Relaxed structures from a DFT study of a vacancy of O in ZnO (P63mc)

They can include metastable forms and reference structures, such as a clean host or a free molecule. Learned potentials proposed many of the starting structures, and made any amorphous part.

A periodic cell (O69Zn70, charge +2), relaxed in HSE06:
139
Lattice="0 11.2562 -5.221 8.1234 -8.4421 -5.221 -8.1234 -8.4421 -5.221" pbc="T T T"
O 0.005 -9.363 -13.704
O -0.002 -3.745 -13.674
Zn 1.624 -4.688 -13.053
Zn -3.235 -1.881 -13.074
Zn -0.026 -7.512 -13.018
Zn -1.644 -4.71 -13.014
Zn 0.011 -1.841 -13.005
Zn 3.238 -1.841 -13.005
O 0.004 -13.106 -11.084
O -1.615 -10.287 -11.083
O 1.624 -10.315 -11.084
O -3.229 -7.497 -11.073
O 0.009 -7.499 -11.058
O 3.239 -7.499 -11.058
O -1.615 -4.694 -11.053
O 1.624 -4.688 -11.088
O -3.22 -1.883 -11.09
O -4.855 0.929 -11.09
O -1.621 0.94 -11.065
O 1.624 0.926 -11.052
O 4.869 0.941 -11.065
O 0.011 -1.877 -11.044
O 3.238 -1.877 -11.044
Zn -1.653 -12.126 -10.451
Zn -4.833 -0.995 -10.462
Zn 1.624 -12.163 -10.424
Zn 0.013 -9.373 -10.434
Zn -1.608 -6.566 -10.425
Zn 1.624 -6.554 -10.429
Zn 0.009 -3.754 -10.429
Zn 3.239 -3.754 -10.429
Zn -3.231 -3.746 -10.439
Zn -1.614 -0.934 -10.439
Zn 1.624 -0.933 -10.397
Zn 4.862 -0.934 -10.439
Zn -3.231 1.864 -10.431
Zn 0.01 1.862 -10.421
Zn 3.239 1.862 -10.421
Zn 6.48 1.865 -10.431
Zn -0.389 -14.776 -10.298
Zn -6.499 1.423 -10.308
O -1.608 -12.197 -8.471
O 1.624 -12.194 -8.454
O -3.244 -9.381 -8.462
O 0.004 -9.385 -8.456
O 3.244 -9.386 -8.456
O -4.857 -6.551 -8.468
O 1.624 -6.563 -8.453
O 0 -3.755 -8.451
O 3.248 -3.755 -8.451
O -6.499 -3.743 -8.472
O -3.249 -3.742 -8.457
O 6.497 -3.742 -8.457
O -4.88 -0.921 -8.483
O -1.629 -0.933 -8.46
O 4.877 -0.933 -8.46
O -6.499 1.878 -8.464
O -3.258 1.88 -8.459
O 6.506 1.88 -8.459
O -4.874 4.698 -8.453
O -1.645 4.684 -8.477
O 1.624 4.696 -8.462
O 4.893 4.684 -8.477
O -1.62 -6.566 -8.444
O 4.868 -6.566 -8.445
O 1.624 -0.927 -8.41
O 0.005 1.877 -8.427
O 3.244 1.877 -8.427
Zn -4.855 -10.332 -7.866
Zn -3.234 -7.513 -7.856
Zn -4.876 -4.664 -7.859
Zn -1.64 6.562 -7.854
Zn -1.615 -10.317 -7.829
Zn 1.624 -10.312 -7.813
Zn 4.863 -10.317 -7.829
Zn 0.009 -7.511 -7.836
Zn 3.239 -7.512 -7.836
Zn -1.625 -4.687 -7.835
Zn 1.624 -4.691 -7.825
Zn 4.873 -4.687 -7.836
Zn -6.499 -1.864 -7.845
Zn -3.254 -1.863 -7.845
Zn -0.013 -1.882 -7.84
Zn 3.261 -1.882 -7.84
Zn 6.503 -1.863 -7.845
Zn -4.85 0.93 -7.796
Zn -1.629 0.935 -7.84
Zn 1.624 0.945 -7.789
Zn 4.877 0.935 -7.84
Zn -3.231 3.732 -7.793
Zn -0.002 3.768 -7.848
Zn 3.251 3.768 -7.848
Zn 1.624 6.57 -7.849
O -3.242 -7.516 -5.861
O 6.49 -7.516 -5.861
O -4.879 -4.664 -5.863
O -3.26 -1.845 -5.862
O -1.647 0.945 -5.852
O -0.009 3.785 -5.859
O 3.257 3.785 -5.859
O -1.655 6.559 -5.869
O 1.624 6.59 -5.858
O -0.02 9.372 -5.869
O 0.015 -7.526 -5.849
O 3.233 -7.526 -5.849
O -1.647 -4.699 -5.844
O 1.624 -4.694 -5.841
O 4.895 -4.7 -5.844
O -0.022 -1.89 -5.849
O 3.271 -1.89 -5.849
O -3.261 3.749 -5.832
O 1.624 0.943 -5.746
Zn 1.624 -1.008 -5.294
Zn -0.059 1.922 -5.288
Zn 3.308 1.922 -5.287
Zn -1.563 -6.574 -5.236
Zn 1.624 -6.569 -5.226
Zn 4.811 -6.574 -5.236
Zn -0.007 -3.768 -5.23
Zn 3.255 -3.768 -5.23
Zn -3.223 -3.684 -5.23
Zn -4.888 -0.931 -5.213
Zn -1.631 -0.927 -5.23
Zn 4.879 -0.927 -5.23
Zn -3.267 1.876 -5.204
Zn -1.645 4.697 -5.219
Zn 1.624 4.708 -5.24
Zn -0.042 7.447 -5.241
Zn -4.486 -6.334 -5.076
O -3.268 -3.755 -3.25
O 1.624 -0.961 -3.251
O -0.01 -3.76 -3.243
O 3.258 -3.76 -3.243
O -1.631 -0.939 -3.241
Zn 1.624 0.937 -3.178
O -0.019 1.892 -3.248
Zn -0.02 -1.89 -2.645
Zn -1.641 0.929 -2.636
Zn 0 3.778 -2.639

A periodic cell (O69Zn70), relaxed in HSE06:
139
Lattice="0 11.2562 -5.221 8.1234 -8.4421 -5.221 -8.1234 -8.4421 -5.221" pbc="T T T"
O -0.05 -9.39 -13.674
O -0.013 -3.767 -13.68
Zn -0.009 -7.51 -13.056
Zn -1.64 -4.722 -13.062
Zn 1.622 -4.69 -13.053
Zn -3.25 -1.876 -13.066
Zn -0.005 -1.885 -13.062
Zn 3.262 -1.868 -13.029
O -0.003 -13.13 -11.068
O -1.641 -10.307 -11.114
O 1.62 -10.321 -11.068
O -3.25 -7.525 -11.117
O 0.003 -7.501 -11.07
O 3.248 -7.507 -11.065
O -1.626 -4.695 -11.075
O 1.632 -4.683 -11.065
O -3.25 -1.873 -11.075
O 0.007 -1.875 -11.072
O -4.875 0.938 -11.068
O -1.624 0.938 -11.069
O 1.621 0.937 -11.07
O 3.284 -1.856 -11.036
O 4.874 0.896 -11.038
Zn -1.627 -12.18 -10.464
Zn -0.012 -9.383 -10.463
Zn -1.637 -6.575 -10.465
Zn -3.25 -3.752 -10.452
Zn -0.004 -15.009 -10.448
Zn 1.626 -12.198 -10.441
Zn 1.625 -6.562 -10.441
Zn -0.002 -3.754 -10.45
Zn 3.255 -3.744 -10.439
Zn -4.878 -0.94 -10.445
Zn -1.621 -0.94 -10.445
Zn 1.631 -0.938 -10.443
Zn -6.499 1.88 -10.446
Zn -3.25 1.876 -10.443
Zn 0 1.88 -10.446
Zn 3.251 1.864 -10.443
Zn 6.496 1.864 -10.443
Zn 4.874 -0.938 -10.262
O -1.624 -12.19 -8.471
O 1.629 -12.202 -8.451
O -3.249 -9.378 -8.456
O -0.002 -9.376 -8.471
O 3.255 -9.384 -8.45
O -4.871 -6.567 -8.474
O -1.629 -6.567 -8.474
O 4.874 -6.556 -8.455
O 1.632 -6.548 -8.453
O -3.25 -3.75 -8.465
O -6.505 -3.749 -8.463
O 0.005 -3.749 -8.463
O 3.267 -3.699 -8.45
O 6.48 -3.7 -8.45
O -4.889 -0.943 -8.457
O -1.611 -0.943 -8.457
O 1.674 -0.948 -8.452
O 3.284 1.831 -8.454
O 6.463 1.831 -8.454
O -6.507 1.873 -8.457
O -3.25 1.873 -8.455
O 0.007 1.873 -8.457
O 1.637 4.675 -8.459
O 4.874 4.685 -8.46
O -4.876 4.696 -8.449
O -1.624 4.697 -8.448
Zn 3.396 -1.788 -7.891
Zn 6.353 -1.789 -7.89
Zn 4.873 0.763 -7.894
Zn -4.878 -10.318 -7.833
Zn -1.621 -10.318 -7.833
Zn 1.621 -10.319 -7.839
Zn 4.873 -10.335 -7.811
Zn -3.25 -7.498 -7.829
Zn 0.002 -7.496 -7.844
Zn 3.25 -7.504 -7.833
Zn -4.878 -4.689 -7.844
Zn -1.622 -4.689 -7.844
Zn 1.642 -4.661 -7.836
Zn 4.873 -4.678 -7.834
Zn -6.529 -1.875 -7.835
Zn -3.25 -1.874 -7.839
Zn 0.029 -1.875 -7.835
Zn -4.879 0.934 -7.832
Zn -1.621 0.934 -7.832
Zn 1.633 0.932 -7.835
Zn 3.263 3.72 -7.841
Zn -3.25 3.751 -7.831
Zn 0.002 3.752 -7.833
Zn -1.639 6.574 -7.807
Zn 1.629 6.558 -7.841
O -6.498 -7.501 -5.853
O -0.001 -7.501 -5.853
O -4.875 -4.691 -5.855
O -1.624 -4.691 -5.855
O -3.25 -1.875 -5.852
O 3.267 -1.864 -5.894
O 3.25 3.748 -5.854
O 1.617 6.567 -5.851
O 0.003 9.38 -5.85
O -3.25 -7.502 -5.843
O 3.252 -7.516 -5.845
O 6.496 -7.516 -5.844
O 1.627 -4.688 -5.848
O 4.873 -4.692 -5.848
O 0.004 -1.878 -5.847
O -1.624 0.935 -5.844
O 1.621 0.941 -5.849
O -3.25 3.751 -5.844
O -0.009 3.759 -5.844
O -1.659 6.587 -5.814
Zn -4.876 -6.562 -5.217
Zn -1.623 -6.561 -5.217
Zn 1.628 -6.567 -5.228
Zn 4.874 -6.567 -5.225
Zn -3.25 -3.753 -5.23
Zn -0.002 -3.755 -5.219
Zn 3.251 -3.737 -5.243
Zn -4.875 -0.943 -5.22
Zn -1.625 -0.943 -5.219
Zn 1.636 -0.941 -5.243
Zn 4.874 -0.937 -5.211
Zn -3.25 1.874 -5.222
Zn -0.002 1.88 -5.22
Zn 3.26 1.867 -5.244
Zn -1.631 4.698 -5.218
Zn 1.626 4.688 -5.229
Zn -0.006 7.505 -5.222
O 3.248 -3.747 -3.251
O 1.626 -0.935 -3.25
O -3.25 -3.754 -3.246
O -0.005 -3.76 -3.229
O -1.631 -0.942 -3.228
O -0.008 1.894 -3.232
Zn 0.004 -1.877 -2.618
Zn -1.627 0.938 -2.612
Zn 1.622 0.946 -2.623
Zn -0.018 3.78 -2.615

A periodic cell (O69Zn70, charge +2), relaxed in DD-r2SCAN (23.1% exact exchange):
139
Lattice="0 11.1744 -5.1763 8.0644 -8.3808 -5.1763 -8.0644 -8.3808 -5.1763" pbc="T T T"
O 0.006 -9.293 -13.595
O 0.001 -3.719 -13.561
Zn -3.209 -1.87 -12.971
Zn -0.023 -7.457 -12.913
Zn -1.628 -4.677 -12.907
Zn 1.612 -4.655 -12.942
Zn 0.013 -1.831 -12.897
Zn 3.212 -1.831 -12.897
O 0.006 -13.011 -10.996
O -1.601 -10.212 -10.994
O 1.612 -10.239 -10.997
O -3.203 -7.443 -10.981
O 0.01 -7.445 -10.967
O 3.215 -7.445 -10.967
O -1.602 -4.661 -10.961
O 1.612 -4.656 -10.993
O -3.194 -1.87 -11.001
O 0.013 -1.866 -10.95
O 3.212 -1.866 -10.95
O -4.817 0.922 -11.002
O -1.606 0.931 -10.974
O 1.613 0.915 -10.958
O 4.831 0.931 -10.974
Zn -1.636 -12.038 -10.369
Zn 0.014 -9.305 -10.35
Zn -3.206 -3.718 -10.356
Zn -4.796 -0.987 -10.383
Zn -1.6 -0.929 -10.355
Zn 4.825 -0.929 -10.355
Zn 1.612 -12.073 -10.342
Zn -1.594 -6.52 -10.339
Zn 1.612 -6.507 -10.342
Zn 0.009 -3.729 -10.342
Zn 3.215 -3.729 -10.342
Zn 1.612 -0.928 -10.307
Zn -3.206 1.848 -10.349
Zn 0.011 1.845 -10.333
Zn 3.214 1.845 -10.333
Zn 6.431 1.848 -10.349
Zn -0.379 -14.672 -10.219
Zn -6.452 1.418 -10.231
O -1.592 -12.112 -8.404
O 1.612 -12.107 -8.386
O -3.218 -9.316 -8.395
O 0.006 -9.32 -8.387
O 3.219 -9.32 -8.388
O -4.819 -6.503 -8.398
O -1.607 -6.52 -8.374
O 1.612 -6.517 -8.381
O 4.831 -6.52 -8.374
O -6.452 -3.714 -8.407
O -3.224 -3.714 -8.389
O 0.001 -3.729 -8.378
O 3.224 -3.729 -8.378
O 6.449 -3.714 -8.389
O -4.845 -0.912 -8.419
O -1.617 -0.927 -8.39
O 4.842 -0.926 -8.39
O -6.452 1.866 -8.398
O -3.235 1.866 -8.391
O 0.006 1.862 -8.354
O 3.219 1.862 -8.354
O 6.46 1.866 -8.391
O -1.636 4.647 -8.41
O 4.861 4.647 -8.41
O -4.84 4.662 -8.385
O 1.612 4.66 -8.393
O 1.612 -0.92 -8.334
Zn -4.818 -10.26 -7.807
Zn -1.602 -10.246 -7.768
Zn 4.826 -10.246 -7.768
Zn -3.21 -7.461 -7.796
Zn 0.01 -7.46 -7.772
Zn 3.215 -7.46 -7.773
Zn -1.614 -4.654 -7.773
Zn 1.612 -4.659 -7.762
Zn 4.839 -4.654 -7.773
Zn -4.841 -4.629 -7.799
Zn -0.014 -1.869 -7.777
Zn 3.239 -1.869 -7.777
Zn -6.452 -1.849 -7.787
Zn -3.233 -1.848 -7.785
Zn 6.458 -1.848 -7.785
Zn -1.619 0.928 -7.778
Zn 4.844 0.928 -7.778
Zn -0.004 3.741 -7.787
Zn 3.229 3.741 -7.787
Zn -1.631 6.511 -7.795
Zn 1.612 6.521 -7.791
Zn 1.612 -10.24 -7.749
Zn -4.816 0.924 -7.736
Zn 1.613 0.938 -7.716
Zn -3.212 3.703 -7.731
O -3.219 -7.465 -5.816
O 0.015 -7.476 -5.8
O 3.21 -7.476 -5.8
O 6.444 -7.465 -5.816
O -1.639 -4.669 -5.797
O 1.612 -4.662 -5.793
O 4.864 -4.669 -5.797
O -4.846 -4.63 -5.819
O -0.024 -1.879 -5.801
O 3.249 -1.879 -5.8
O -3.239 -1.832 -5.818
O -1.636 0.937 -5.804
O -3.238 3.72 -5.785
O -0.009 3.759 -5.812
O 3.234 3.759 -5.812
O -1.646 6.511 -5.825
O 1.612 6.546 -5.814
O -0.023 9.304 -5.826
O 1.613 0.935 -5.688
Zn 1.612 -1.006 -5.252
Zn -1.554 -6.531 -5.199
Zn 1.612 -6.524 -5.186
Zn 4.779 -6.531 -5.199
Zn -3.204 -3.658 -5.193
Zn -0.009 -3.745 -5.192
Zn 3.234 -3.745 -5.192
Zn -4.854 -0.924 -5.174
Zn -1.622 -0.922 -5.192
Zn 4.847 -0.922 -5.192
Zn -3.245 1.861 -5.163
Zn -0.061 1.91 -5.247
Zn 3.286 1.91 -5.246
Zn -1.634 4.663 -5.18
Zn 1.612 4.676 -5.204
Zn -0.043 7.395 -5.207
Zn -4.46 -6.291 -5.043
O -3.248 -3.731 -3.228
O -0.012 -3.737 -3.22
O 3.236 -3.737 -3.22
O 1.612 -0.959 -3.225
O -1.622 -0.935 -3.219
Zn 1.612 0.929 -3.16
O -0.021 1.878 -3.223
Zn -0.022 -1.879 -2.631
Zn -1.63 0.92 -2.62
Zn 0.001 3.752 -2.623

A periodic cell (O69Zn70), relaxed in DD-r2SCAN (23.1% exact exchange):
139
Lattice="0 11.1744 -5.1763 8.0644 -8.3808 -5.1763 -8.0644 -8.3808 -5.1763" pbc="T T T"
O -0.055 -9.323 -13.554
O -0.015 -3.742 -13.561
Zn -1.63 -4.693 -12.952
Zn -3.226 -1.862 -12.956
Zn -0.006 -1.872 -12.952
Zn -0.009 -7.455 -12.945
Zn 1.609 -4.655 -12.941
Zn 3.24 -1.853 -12.913
O -0.004 -13.034 -10.971
O -1.632 -10.229 -11.022
O 1.608 -10.246 -10.971
O -3.226 -7.473 -11.026
O 3.224 -7.452 -10.967
O 0.003 -7.446 -10.973
O -1.615 -4.661 -10.98
O 1.621 -4.649 -10.968
O -3.226 -1.859 -10.98
O 0.007 -1.862 -10.976
O -4.84 0.931 -10.97
O -1.612 0.931 -10.97
O 1.609 0.93 -10.974
O 3.264 -1.84 -10.936
O 4.838 0.884 -10.939
Zn -0.005 -14.9 -10.36
Zn -1.615 -12.088 -10.377
Zn 1.615 -12.11 -10.351
Zn -0.014 -9.316 -10.376
Zn -1.627 -6.529 -10.379
Zn 1.613 -6.514 -10.351
Zn -3.226 -3.724 -10.365
Zn -0.003 -3.728 -10.361
Zn -4.843 -0.934 -10.355
Zn -1.609 -0.934 -10.355
Zn 1.619 -0.932 -10.353
Zn 3.229 1.85 -10.354
Zn 6.448 1.849 -10.354
Zn -6.453 1.867 -10.356
Zn -3.226 1.862 -10.352
Zn 0 1.867 -10.356
Zn 3.231 -3.716 -10.349
Zn 4.838 -0.931 -10.154
O -1.612 -12.1 -8.399
O 1.617 -12.115 -8.375
O -3.226 -9.31 -8.377
O -0.002 -9.308 -8.398
O 3.231 -9.317 -8.375
O -4.835 -6.52 -8.402
O -1.618 -6.52 -8.402
O 1.621 -6.498 -8.378
O 4.838 -6.507 -8.38
O -6.458 -3.722 -8.39
O -3.226 -3.723 -8.392
O 0.005 -3.722 -8.39
O 3.245 -3.666 -8.374
O 6.431 -3.666 -8.375
O -4.855 -0.937 -8.382
O -1.597 -0.937 -8.382
O 1.667 -0.942 -8.377
O 3.264 1.813 -8.379
O 6.412 1.813 -8.379
O -6.46 1.859 -8.382
O -3.226 1.859 -8.379
O 0.007 1.859 -8.382
O 1.627 4.639 -8.385
O -4.841 4.664 -8.372
O -1.612 4.664 -8.372
O 4.838 4.651 -8.386
Zn -4.844 -10.243 -7.764
Zn -1.608 -10.243 -7.764
Zn 1.608 -10.245 -7.772
Zn -3.226 -7.442 -7.759
Zn 0.002 -7.44 -7.778
Zn 3.227 -7.45 -7.766
Zn -4.843 -4.655 -7.778
Zn -1.61 -4.655 -7.778
Zn 1.633 -4.623 -7.769
Zn 4.838 -4.644 -7.768
Zn -6.486 -1.861 -7.768
Zn -3.226 -1.86 -7.772
Zn 0.033 -1.861 -7.768
Zn 3.386 -1.766 -7.829
Zn 6.291 -1.767 -7.829
Zn 4.838 0.739 -7.832
Zn -4.844 0.927 -7.764
Zn -1.609 0.927 -7.764
Zn 1.621 0.926 -7.768
Zn -3.226 3.724 -7.763
Zn 0.002 3.726 -7.765
Zn 3.242 3.688 -7.776
Zn 1.618 6.509 -7.776
Zn 4.838 -10.262 -7.74
Zn -1.629 6.528 -7.736
O 3.228 -7.462 -5.792
O 6.448 -7.462 -5.792
O -6.451 -7.446 -5.802
O -3.226 -7.447 -5.788
O -0.002 -7.446 -5.801
O -4.84 -4.657 -5.805
O -1.612 -4.657 -5.805
O 1.616 -4.653 -5.795
O 4.838 -4.657 -5.797
O -3.226 -1.861 -5.8
O 0.004 -1.864 -5.794
O 3.245 -1.848 -5.846
O -1.612 0.928 -5.791
O 1.609 0.935 -5.797
O -3.226 3.724 -5.79
O -0.009 3.732 -5.792
O 3.226 3.72 -5.803
O -1.651 6.542 -5.759
O 1.605 6.519 -5.8
O 0.003 9.311 -5.798
Zn -4.841 -6.513 -5.171
Zn -1.611 -6.513 -5.171
Zn 1.617 -6.519 -5.184
Zn 4.838 -6.518 -5.181
Zn -3.226 -3.726 -5.187
Zn -0.003 -3.729 -5.174
Zn 3.227 -3.706 -5.201
Zn -4.84 -0.937 -5.174
Zn -1.613 -0.937 -5.174
Zn 1.626 -0.935 -5.2
Zn 4.839 -0.929 -5.159
Zn -3.226 1.86 -5.178
Zn -0.001 1.867 -5.175
Zn 3.239 1.852 -5.202
Zn -1.619 4.665 -5.173
Zn 1.615 4.653 -5.185
Zn -0.006 7.449 -5.177
O -3.226 -3.727 -3.218
O -0.006 -3.734 -3.198
O 3.224 -3.719 -3.223
O -1.62 -0.936 -3.198
O 1.614 -0.927 -3.222
O -0.009 1.883 -3.201
Zn 0.004 -1.864 -2.596
Zn -1.615 0.931 -2.59
Zn 1.61 0.941 -2.602
Zn -0.021 3.757 -2.592

A periodic cell (O69Zn70, charge +2), relaxed in r2SCAN:
139
Lattice="0 11.2083 -5.2113 8.0889 -8.4062 -5.2113 -8.0889 -8.4062 -5.2113" pbc="T T T"
O 0.005 -9.322 -13.687
O -0.001 -3.73 -13.654
Zn -3.22 -1.875 -13.054
Zn -0.024 -7.48 -12.998
Zn -1.634 -4.691 -12.993
Zn 1.617 -4.669 -13.034
Zn 0.011 -1.837 -12.984
Zn 3.223 -1.836 -12.984
O 0.008 -13.051 -11.074
O 1.617 -10.271 -11.073
O -1.606 -10.246 -11.071
O -3.215 -7.467 -11.057
O 1.617 -4.669 -11.075
O -3.206 -1.875 -11.077
O -4.83 0.927 -11.079
O -1.611 0.934 -11.053
O 4.846 0.934 -11.053
O 0.01 -7.468 -11.045
O 3.225 -7.468 -11.045
O -1.607 -4.674 -11.039
O 0.012 -1.871 -11.03
O 3.223 -1.871 -11.03
O 1.617 0.919 -11.038
Zn -1.642 -12.079 -10.435
Zn 1.617 -12.11 -10.408
Zn 0.014 -9.334 -10.418
Zn -1.601 -6.539 -10.408
Zn 1.617 -6.526 -10.412
Zn -3.217 -3.73 -10.423
Zn 0.01 -3.74 -10.411
Zn 3.224 -3.74 -10.412
Zn -4.814 -0.988 -10.447
Zn -1.606 -0.932 -10.422
Zn 1.617 -0.931 -10.378
Zn 4.84 -0.931 -10.422
Zn -3.214 1.853 -10.414
Zn 0.011 1.851 -10.402
Zn 3.224 1.852 -10.402
Zn 6.449 1.854 -10.414
Zn -0.374 -14.721 -10.289
Zn -6.471 1.431 -10.299
O -1.599 -12.148 -8.463
O -3.227 -9.345 -8.454
O -4.833 -6.523 -8.454
O -6.472 -3.725 -8.466
O -4.859 -0.916 -8.476
O -6.471 1.87 -8.454
O -1.638 4.662 -8.468
O 1.617 4.673 -8.453
O 4.873 4.662 -8.468
O 1.617 -12.143 -8.446
O 0.005 -9.347 -8.448
O 3.229 -9.347 -8.448
O -1.611 -6.538 -8.435
O 1.617 -6.535 -8.443
O 4.846 -6.538 -8.436
O -3.233 -3.726 -8.448
O 0.001 -3.739 -8.441
O 3.233 -3.739 -8.441
O 6.468 -3.726 -8.449
O -1.622 -0.929 -8.45
O 1.617 -0.923 -8.399
O 4.856 -0.929 -8.45
O -3.244 1.871 -8.449
O 0.006 1.868 -8.418
O 3.23 1.868 -8.418
O 6.479 1.871 -8.45
O -4.853 4.676 -8.442
Zn -4.832 -10.292 -7.856
Zn -1.606 -10.277 -7.818
Zn 1.617 -10.271 -7.8
Zn 4.841 -10.277 -7.818
Zn -3.218 -7.484 -7.845
Zn 0.01 -7.482 -7.824
Zn 3.224 -7.482 -7.824
Zn -1.617 -4.667 -7.823
Zn 1.617 -4.672 -7.812
Zn 4.852 -4.667 -7.824
Zn -4.855 -4.642 -7.849
Zn -6.472 -1.855 -7.836
Zn -3.242 -1.854 -7.834
Zn -0.012 -1.874 -7.827
Zn 3.247 -1.874 -7.826
Zn 6.476 -1.854 -7.834
Zn -4.83 0.926 -7.786
Zn -1.622 0.931 -7.826
Zn 1.618 0.941 -7.771
Zn 4.857 0.931 -7.826
Zn -3.22 3.716 -7.782
Zn -0.003 3.751 -7.836
Zn 3.238 3.75 -7.835
Zn -1.634 6.532 -7.843
Zn 1.617 6.54 -7.839
O -3.229 -7.49 -5.859
O 6.464 -7.489 -5.86
O -4.863 -4.645 -5.862
O -3.249 -1.84 -5.859
O -0.008 3.768 -5.853
O 3.243 3.768 -5.853
O -1.648 6.532 -5.866
O 1.617 6.564 -5.856
O -0.024 9.335 -5.869
O 0.014 -7.497 -5.844
O 3.22 -7.497 -5.845
O -1.642 -4.682 -5.841
O 1.617 -4.676 -5.836
O 4.876 -4.682 -5.841
O -0.023 -1.884 -5.843
O 3.257 -1.884 -5.843
O -1.639 0.939 -5.846
O -3.247 3.732 -5.827
O 1.618 0.938 -5.744
Zn 1.617 -1.003 -5.281
Zn -0.056 1.911 -5.276
Zn 3.291 1.911 -5.275
Zn -1.56 -6.549 -5.229
Zn 1.617 -6.544 -5.218
Zn 4.795 -6.549 -5.229
Zn -0.008 -3.755 -5.224
Zn 3.242 -3.755 -5.224
Zn -3.213 -3.673 -5.224
Zn -4.868 -0.927 -5.207
Zn -1.626 -0.926 -5.224
Zn 4.861 -0.926 -5.224
Zn -3.254 1.867 -5.197
Zn -1.638 4.677 -5.212
Zn 1.617 4.689 -5.235
Zn -0.041 7.419 -5.237
Zn -4.48 -6.315 -5.077
O -3.255 -3.742 -3.252
O -0.01 -3.748 -3.245
O 3.245 -3.748 -3.245
O 1.617 -0.962 -3.246
O -1.627 -0.938 -3.244
O -0.021 1.884 -3.244
Zn 1.617 0.932 -3.143
Zn -0.023 -1.885 -2.645
Zn -1.637 0.922 -2.635
Zn 0 3.764 -2.638

A periodic cell (O69Zn70), relaxed in r2SCAN:
139
Lattice="0 11.2083 -5.2113 8.0889 -8.4062 -5.2113 -8.0889 -8.4062 -5.2113" pbc="T T T"
O -0.018 -3.757 -13.656
O -0.065 -9.353 -13.649
Zn -0.009 -7.479 -13.03
Zn -1.638 -4.715 -13.038
Zn 1.613 -4.669 -13.026
Zn -3.236 -1.868 -13.043
Zn -0.007 -1.881 -13.038
Zn 3.251 -1.857 -12.991
O -1.64 -10.258 -11.107
O 0.003 -7.468 -11.051
O -1.62 -4.677 -11.058
O -3.236 -1.864 -11.059
O 0.008 -1.868 -11.054
O 1.614 0.932 -11.051
O -0.004 -13.073 -11.049
O 1.612 -10.278 -11.048
O 3.233 -7.476 -11.044
O 1.627 -4.662 -11.045
O 3.28 -1.842 -11.007
O -4.855 0.934 -11.048
O -1.617 0.934 -11.048
O 4.853 0.879 -11.01
Zn -0.005 -14.945 -10.427
Zn -1.621 -12.121 -10.447
Zn 1.62 -12.147 -10.416
Zn -0.016 -9.345 -10.446
Zn -1.635 -6.551 -10.449
Zn 1.617 -6.533 -10.417
Zn -3.236 -3.735 -10.433
Zn -0.005 -3.74 -10.429
Zn 3.241 -3.726 -10.415
Zn -4.858 -0.938 -10.422
Zn -1.614 -0.938 -10.422
Zn 1.624 -0.936 -10.419
Zn -6.472 1.874 -10.424
Zn -3.236 1.868 -10.419
Zn 0 1.873 -10.424
Zn 3.239 1.854 -10.421
Zn 6.467 1.854 -10.421
Zn 4.853 -0.934 -10.19
O -1.617 -12.136 -8.461
O -0.002 -9.334 -8.46
O -4.849 -6.539 -8.464
O -1.623 -6.539 -8.464
O -6.479 -3.732 -8.45
O -3.236 -3.733 -8.453
O 1.623 -12.153 -8.433
O -3.236 -9.337 -8.435
O 3.243 -9.345 -8.433
O 1.628 -6.513 -8.436
O 4.853 -6.525 -8.439
O 0.006 -3.732 -8.45
O 3.259 -3.666 -8.432
O 6.446 -3.667 -8.433
O -4.873 -0.941 -8.442
O -1.599 -0.941 -8.441
O 1.682 -0.948 -8.435
O 3.282 1.809 -8.438
O 6.424 1.809 -8.438
O -6.481 1.865 -8.442
O -3.236 1.864 -8.438
O 0.009 1.865 -8.442
O 1.635 4.65 -8.445
O -4.856 4.679 -8.43
O -1.616 4.68 -8.43
O 4.853 4.664 -8.447
Zn 3.423 -1.755 -7.889
Zn 6.284 -1.756 -7.888
Zn 4.853 0.708 -7.892
Zn -4.86 -10.273 -7.813
Zn -1.611 -10.274 -7.814
Zn 1.612 -10.276 -7.822
Zn 4.852 -10.295 -7.784
Zn -3.236 -7.463 -7.807
Zn 0.003 -7.46 -7.829
Zn 3.236 -7.472 -7.816
Zn -4.859 -4.668 -7.829
Zn -1.614 -4.668 -7.829
Zn 4.853 -4.656 -7.818
Zn 1.642 -4.63 -7.819
Zn -6.512 -1.866 -7.818
Zn -3.237 -1.864 -7.822
Zn 0.039 -1.866 -7.817
Zn -4.859 0.929 -7.813
Zn -1.613 0.929 -7.813
Zn 1.627 0.927 -7.819
Zn -3.236 3.736 -7.812
Zn 0.003 3.737 -7.815
Zn 3.254 3.692 -7.827
Zn -1.636 6.549 -7.779
Zn 1.625 6.526 -7.827
O 3.259 -1.851 -5.898
O 4.853 0.907 -5.901
O -6.47 -7.468 -5.845
O -3.236 -7.469 -5.829
O -0.002 -7.467 -5.845
O 3.239 -7.486 -5.834
O 6.467 -7.487 -5.834
O -4.855 -4.671 -5.848
O -1.617 -4.671 -5.848
O 1.621 -4.666 -5.838
O 4.852 -4.671 -5.84
O -3.236 -1.867 -5.843
O 0.005 -1.87 -5.836
O -1.617 0.93 -5.832
O 1.613 0.938 -5.84
O -3.236 3.735 -5.832
O -0.01 3.744 -5.834
O 3.236 3.729 -5.847
O 1.609 6.538 -5.843
O -1.662 6.566 -5.794
O 0.003 9.339 -5.841
Zn -4.856 -6.532 -5.201
Zn -1.616 -6.531 -5.201
Zn 1.622 -6.538 -5.217
Zn 4.853 -6.537 -5.213
Zn -3.236 -3.737 -5.218
Zn -0.003 -3.74 -5.204
Zn 3.238 -3.713 -5.236
Zn -4.855 -0.941 -5.205
Zn -1.617 -0.941 -5.204
Zn 1.635 -0.939 -5.236
Zn 4.854 -0.932 -5.188
Zn -3.236 1.865 -5.21
Zn -0.001 1.873 -5.206
Zn 3.252 1.855 -5.238
Zn -1.624 4.68 -5.204
Zn 1.621 4.666 -5.218
Zn -0.006 7.472 -5.209
O 3.234 -3.729 -3.251
O -3.236 -3.738 -3.242
O -0.006 -3.747 -3.221
O -1.626 -0.94 -3.22
O 1.619 -0.929 -3.25
O -0.011 1.893 -3.225
Zn 0.006 -1.869 -2.611
Zn -1.62 0.934 -2.604
Zn 1.614 0.946 -2.618
Zn -0.026 3.775 -2.607
